Relaxed point defects in ThN (Fm-3m)

Each is one defect in a periodic cell, named by the atoms that it adds and removes. Nearby atoms may have rearranged, and its site needn't be the most stable one. Unless it was free, the lattice is the bulk crystal's, which may come from another functional.

One N vacancy (N26Th27), relaxed in PBEsol:
53
Lattice="-7.6864 0 7.6864 0 -7.6864 7.6864 15.3728 15.3728 -15.3728" pbc="T T T"
Th 10.249 10.249 -10.212
Th 12.809 12.809 -10.25
N 7.687 7.687 -7.686
N 12.81 7.687 -7.686
N 10.249 10.249 -7.695
N 7.687 12.81 -7.686
Th 5.129 5.129 -5.124
Th 10.249 5.161 -5.124
Th 7.681 7.681 -5.124
N 10.249 7.678 -5.124
Th 5.161 10.249 -5.124
N 7.678 10.249 -5.124
N 2.562 2.562 -2.553
Th 5.129 2.562 -2.557
Th 2.562 5.129 -2.557
N 5.124 5.124 -2.563
Th 7.688 5.123 -2.563
N 10.249 5.123 -2.564
Th 5.123 7.688 -2.563
N 7.687 7.687 -2.563
N 5.123 10.249 -2.564
Th 0.001 0.001 0.001
N 2.562 0.002 0.002
Th 5.123 0.001 0.001
N 0.002 2.562 0.002
Th 2.562 2.562 -0.036
N 5.123 2.562 0.002
Th 7.681 2.562 -0.005
Th 0.001 5.123 0.001
N 2.562 5.123 0.002
Th 5.123 5.123 0.001
Th 2.562 7.681 -0.005
Th -0.005 -2.557 2.562
N 2.562 -2.553 2.562
Th -2.557 -0.005 2.562
N 0.002 0.002 2.562
Th 2.562 -0.036 2.562
N 5.123 0.002 2.562
N -2.553 2.562 2.562
Th -0.036 2.562 2.562
N 0.002 5.123 2.562
N 5.123 5.123 2.562
Th -0.005 -5.124 5.129
N 0 -2.563 5.124
Th -5.124 -0.005 5.129
N -2.563 0 5.124
Th 0.001 0.001 5.123
N 2.562 0.002 5.123
N 0.002 2.562 5.123
Th -2.557 -5.124 7.681
Th -5.124 -2.557 7.681
N -2.563 -2.563 7.687
Th -5.124 -5.124 10.249
